Relaxed point defects in LaCu8Al4 (I4/mmm)

Each is one defect in a periodic cell, named by the atoms that it adds and removes. Nearby atoms may have rearranged, and its site needn't be the most stable one. Unless it was free, the lattice is the bulk crystal's, which may come from another functional.

One La vacancy (Al16Cu32La3), relaxed in r2SCAN:
51
Lattice="0 0 9.5655 -8.8429 0 -4.7828 0 -8.8429 4.7828" pbc="T T T"
Cu -6.62 -2.203 -1.191
Cu -6.523 -4.427 -0.002
Cu -4.397 -2.298 -0.002
Cu -6.639 -6.619 1.202
Cu -6.62 -2.203 1.188
Cu -2.204 -2.186 1.203
Cu -6.796 -8.823 2.409
Al -4.421 -7.509 2.39
Al -7.529 -4.403 2.39
La -4.421 -4.402 2.39
Al -1.314 -4.403 2.39
Cu 0 -2.026 2.411
Al -4.421 -1.294 2.39
Cu -6.62 -6.599 3.592
Cu -2.204 -6.619 3.577
Cu -6.639 -2.186 3.577
Cu -2.223 -2.203 3.592
Al -5.697 -8.822 4.781
Al -2.902 -8.824 4.781
Cu -4.395 -6.508 4.781
Al 0 -5.92 4.781
Cu -6.528 -4.375 4.781
Cu -2.32 -4.427 4.781
Al 0 -3.127 4.781
Cu -4.446 -2.298 4.781
Cu -6.62 -6.599 5.97
Cu -2.204 -6.619 5.985
Cu -6.639 -2.186 5.985
Cu -2.223 -2.203 5.97
Cu -6.796 -8.823 7.153
Cu -2.047 -8.823 7.192
Al -4.421 -7.509 7.173
Cu 0 -6.777 7.192
Al -7.529 -4.403 7.173
La -4.421 -4.402 7.173
Al -1.314 -4.403 7.172
Cu 0 -2.026 7.151
Al -4.421 -1.294 7.173
Cu -6.639 -6.619 8.36
Cu -2.223 -6.599 8.375
Cu -2.204 -2.186 8.36
Al -5.941 -8.824 9.564
Al -3.146 -8.822 9.564
La 0 -8.822 9.564
Cu -4.448 -6.508 9.564
Al 0 -5.674 9.564
Cu -2.315 -4.375 9.564
Al 0 -2.877 9.564
Cu -2.223 -6.599 10.753
Cu -2.047 -8.823 11.936
Cu 0 -6.777 11.936

One Cu vacancy (Al16Cu31La4), relaxed in r2SCAN:
51
Lattice="0 0 9.5655 -8.8429 0 -4.7828 0 -8.8429 4.7828" pbc="T T T"
Cu -8.841 -2.08 -2.386
Cu -6.773 0 -2.391
Cu -6.639 -2.221 -1.183
La -8.84 -8.841 0
Cu -4.396 -2.195 0
La -8.84 -0.002 0
Cu -6.639 -6.622 1.183
Cu -6.639 -2.221 1.183
Cu -2.198 -2.204 1.194
La -4.454 -4.421 2.285
Al -4.428 -7.524 2.411
Cu -8.841 -6.763 2.386
Al -7.545 -4.421 2.392
Al -1.339 -4.421 2.42
Cu -8.841 -2.08 2.386
Al -4.428 -1.319 2.411
Cu -6.773 0 2.391
Cu -2.075 0 2.391
Cu -6.631 -6.618 3.576
Cu -2.221 -6.623 3.584
Cu -6.631 -2.225 3.576
Cu -2.221 -2.22 3.584
Al -5.74 -8.808 4.783
Al -3.092 -8.785 4.783
Cu -4.428 -6.406 4.783
Al -8.821 -5.739 4.783
Al -0.01 -5.737 4.783
Cu -6.433 -4.421 4.783
Cu -2.45 -4.421 4.783
Al -8.821 -3.104 4.783
Al -0.01 -3.106 4.783
Cu -4.428 -2.437 4.783
Al -3.092 -0.058 4.783
Al -5.74 -0.035 4.783
Cu -6.631 -6.618 5.989
Cu -2.221 -6.623 5.982
Cu -6.631 -2.225 5.989
Cu -2.221 -2.22 5.982
Al -1.339 -4.421 7.146
Al -4.428 -7.524 7.155
Cu -8.841 -6.763 7.179
Al -7.545 -4.421 7.174
Al -4.428 -1.319 7.155
Cu -2.075 0 7.174
La -4.454 -4.421 7.281
Cu -6.639 -6.622 8.382
Cu -2.198 -6.639 8.372
Cu -2.198 -2.204 8.372
Cu -4.396 -6.648 9.566
Cu -2.292 -4.421 9.566
Cu -2.198 -6.639 10.76

One Al vacancy (Al15Cu32La4), relaxed in r2SCAN:
51
Lattice="0 0 9.5655 -8.8429 0 -4.7828 0 -8.8429 4.7828" pbc="T T T"
Cu -6.74 0 -2.358
Cu -6.635 -2.2 -1.193
Cu -6.502 -4.4 0
Cu -4.414 -2.335 0
Al -5.689 0 0
Al -3.03 0 0
Cu -6.628 -6.575 1.213
Cu -6.635 -2.2 1.193
Cu -2.203 -2.2 1.197
Al -4.438 -7.531 2.392
Al -7.54 -4.421 2.391
La -4.415 -4.421 2.391
Al -1.323 -4.421 2.391
Cu -0.002 -2.058 2.389
Al -4.438 -1.312 2.391
Cu -6.74 0 2.358
Cu -2.045 0 2.388
Cu -6.635 -6.643 3.589
Cu -2.203 -6.643 3.586
Cu -6.628 -2.268 3.57
Cu -2.237 -2.203 3.592
Cu -4.414 -6.508 4.783
Al -0.002 -5.738 4.783
Cu -6.502 -4.443 4.783
Cu -2.326 -4.434 4.783
Al -0.01 -3.097 4.783
Cu -4.462 -2.357 4.783
La -8.608 0 4.783
Al -3.228 0 4.783
La -0.001 0 4.783
Cu -6.635 -6.643 5.976
Cu -2.203 -6.643 5.979
Cu -6.628 -2.268 5.995
Cu -2.237 -2.203 5.974
Al -4.438 -7.531 7.173
Cu -0.002 -6.785 7.172
Al -7.54 -4.421 7.174
La -4.415 -4.421 7.174
Al -1.323 -4.421 7.174
Cu -0.002 -2.058 7.176
Al -4.438 -1.312 7.175
Cu -2.045 0 7.178
Cu -6.628 -6.575 8.353
Cu -2.237 -6.64 8.374
Cu -2.203 -2.2 8.369
Cu -4.462 -6.486 9.566
Al -0.01 -5.746 9.566
Cu -2.326 -4.409 9.566
Al -0.002 -3.105 9.566
Cu -2.237 -6.64 10.757
Cu -0.002 -6.785 11.959
